Relaxed structures: F-43m LiZnP(110) on Pnma Sb2S3(100)

2 cells of LiZnP(110) on 1 of Sb2S3(100), with [1-10] along [010]; the film is strained by −1.4% and −4.6% in the plane and +1.1% along its normal. The learned potential PET-MAD placed the film on the substrate, for up to three pairs of terminations. DFT then relaxed up to 6 Å on each side of the interface, with the rest of the substrate held and the rest of the film rigid, and the same atoms of each slab alone.

The interface (22 Li, 22 P, 24 S, 16 Sb and 22 Zn atoms), relaxed in r2SCAN+rVV10:
106
Lattice="3.8389 0 0 0 11.2201 0 0 0 60.48" pbc="T T F"
S 0.951 2.081 7.784
Sb 2.872 0.428 8.473
S 2.871 4.945 8.525
S 0.956 9.772 9.601
Sb 0.952 3.829 9.712
Sb 2.875 7.598 10.461
S 2.874 1.307 10.744
S 0.954 6.249 11.496
Sb 0.949 10.801 11.837
S 2.873 9.023 12.512
S 0.96 3.47 13.514
Sb 2.879 5.224 14.167
S 2.879 0.681 14.438
S 0.96 6.979 15.287
Sb 0.96 1.948 15.532
Sb 2.879 9.272 16.188
S 2.879 4.241 16.432
S 0.96 10.539 17.281
Sb 0.96 5.997 17.553
S 2.879 7.751 18.205
S 0.96 2.14 19.236
Sb 2.879 0.387 19.888
S 2.879 4.929 20.16
S 0.96 9.851 21.009
Sb 0.96 3.662 21.253
Sb 2.879 7.558 21.909
S 2.879 1.369 22.154
S 0.96 6.291 23.003
Sb 0.96 10.834 23.274
S 2.879 9.08 23.927
S 0.957 3.539 25.007
Sb 2.896 5.441 25.807
S 2.87 0.696 25.878
S 0.96 6.949 26.899
Sb 0.954 2.231 27.038
Sb 2.856 9.747 27.199
S 2.88 4.069 27.941
S 0.93 10.49 28.687
Sb 0.971 5.941 29.408
S 2.889 7.535 30.02
Li 2.971 9.81 30.823
Li 2.924 3.554 32.015
P 1.004 5.067 32.092
P 1.034 10.717 32.141
Zn 2.923 6.455 32.326
Zn 2.951 0.623 32.586
Zn 1.015 9.33 34.09
P 2.938 2.336 34.207
Zn 1.015 3.725 34.218
Li 1.011 6.491 34.196
P 2.933 7.938 34.166
Li 1.024 0.859 34.273
P 1.016 5.116 36.224
Zn 2.935 6.552 36.196
Li 2.934 9.249 36.203
P 1.015 10.705 36.242
Zn 2.935 0.889 36.278
Li 2.936 3.667 36.26
Li 1.015 0.862 38.269
P 2.935 2.302 38.271
Zn 1.016 3.724 38.269
Li 1.015 6.472 38.269
P 2.935 7.912 38.271
Zn 1.016 9.334 38.269
Zn 2.935 0.919 40.302
Li 2.934 3.667 40.303
P 1.016 5.107 40.304
Zn 2.935 6.529 40.302
Li 2.934 9.277 40.303
P 1.016 10.717 40.304
Li 1.015 0.862 42.336
P 2.935 2.302 42.337
Zn 1.016 3.724 42.335
Li 1.015 6.472 42.336
P 2.935 7.912 42.337
Zn 1.016 9.334 42.335
Zn 2.935 0.919 44.368
Li 2.934 3.667 44.369
P 1.016 5.107 44.371
Zn 2.935 6.529 44.368
Li 2.934 9.277 44.369
P 1.016 10.717 44.371
Li 1.015 0.862 46.402
P 2.935 2.302 46.404
Zn 1.016 3.724 46.402
Li 1.015 6.472 46.402
P 2.935 7.912 46.404
Zn 1.016 9.334 46.402
Zn 2.934 0.911 48.415
Li 2.935 3.657 48.431
P 1.015 5.1 48.415
Zn 2.934 6.521 48.415
Li 2.935 9.267 48.431
P 1.015 10.71 48.415
Li 1.015 0.897 50.383
Li 1.015 6.507 50.383
P 2.935 2.335 50.483
Zn 1.016 3.773 50.5
P 2.935 7.945 50.483
Zn 1.016 9.383 50.5
Zn 2.933 0.59 52.079
Zn 2.933 6.2 52.079
P 1.016 5.074 52.543
P 1.016 10.684 52.543
Li 2.934 3.589 52.719
Li 2.934 9.199 52.719

The strained slab of F-43m LiZnP(110) alone (22 Li, 22 P and 22 Zn atoms), relaxed in r2SCAN+rVV10:
66
Lattice="3.8389 0 0 0 11.2201 0 0 0 34.56" pbc="T T F"
Li 2.929 3.54 6.852
Li 2.929 9.15 6.853
P 1.01 5.053 7.042
P 1.01 10.663 7.041
Zn 2.93 0.564 7.525
Zn 2.929 6.174 7.526
P 2.93 2.306 9.124
Zn 1.01 3.739 9.088
P 2.93 7.916 9.124
Zn 1.01 9.349 9.088
Li 1.01 0.856 9.208
Li 1.01 6.466 9.208
Zn 2.93 0.884 11.196
Li 2.93 3.624 11.175
P 1.01 5.078 11.19
Zn 2.93 6.495 11.197
Li 2.93 9.234 11.175
P 1.01 10.688 11.19
Li 1.01 0.839 13.214
P 2.93 2.278 13.216
Zn 1.011 3.7 13.213
Li 1.01 6.448 13.214
P 2.93 7.889 13.216
Zn 1.011 9.311 13.213
Zn 2.93 0.895 15.247
Li 2.929 3.643 15.247
P 1.01 5.083 15.249
Zn 2.93 6.506 15.247
Li 2.929 9.254 15.247
P 1.01 10.694 15.249
Li 1.01 0.839 17.281
P 2.93 2.278 17.282
Zn 1.011 3.7 17.28
Li 1.01 6.448 17.281
P 2.93 7.889 17.282
Zn 1.011 9.311 17.28
Zn 2.93 0.895 19.313
Li 2.929 3.643 19.314
P 1.01 5.083 19.315
Zn 2.93 6.506 19.313
Li 2.929 9.254 19.314
P 1.01 10.694 19.315
Li 1.01 0.839 21.347
P 2.93 2.278 21.349
Zn 1.011 3.7 21.346
Li 1.01 6.448 21.347
P 2.93 7.889 21.349
Zn 1.011 9.311 21.346
Zn 2.929 0.888 23.36
Li 2.93 3.633 23.376
P 1.01 5.076 23.36
Zn 2.929 6.498 23.36
Li 2.93 9.243 23.376
P 1.01 10.686 23.36
Li 1.01 0.874 25.328
Li 1.01 6.484 25.328
P 2.929 2.311 25.428
Zn 1.011 3.75 25.444
P 2.929 7.921 25.428
Zn 1.011 9.36 25.444
Zn 2.928 0.566 27.024
Zn 2.928 6.176 27.024
P 1.011 5.05 27.488
P 1.011 10.66 27.488
Li 2.929 3.565 27.663
Li 2.929 9.175 27.663
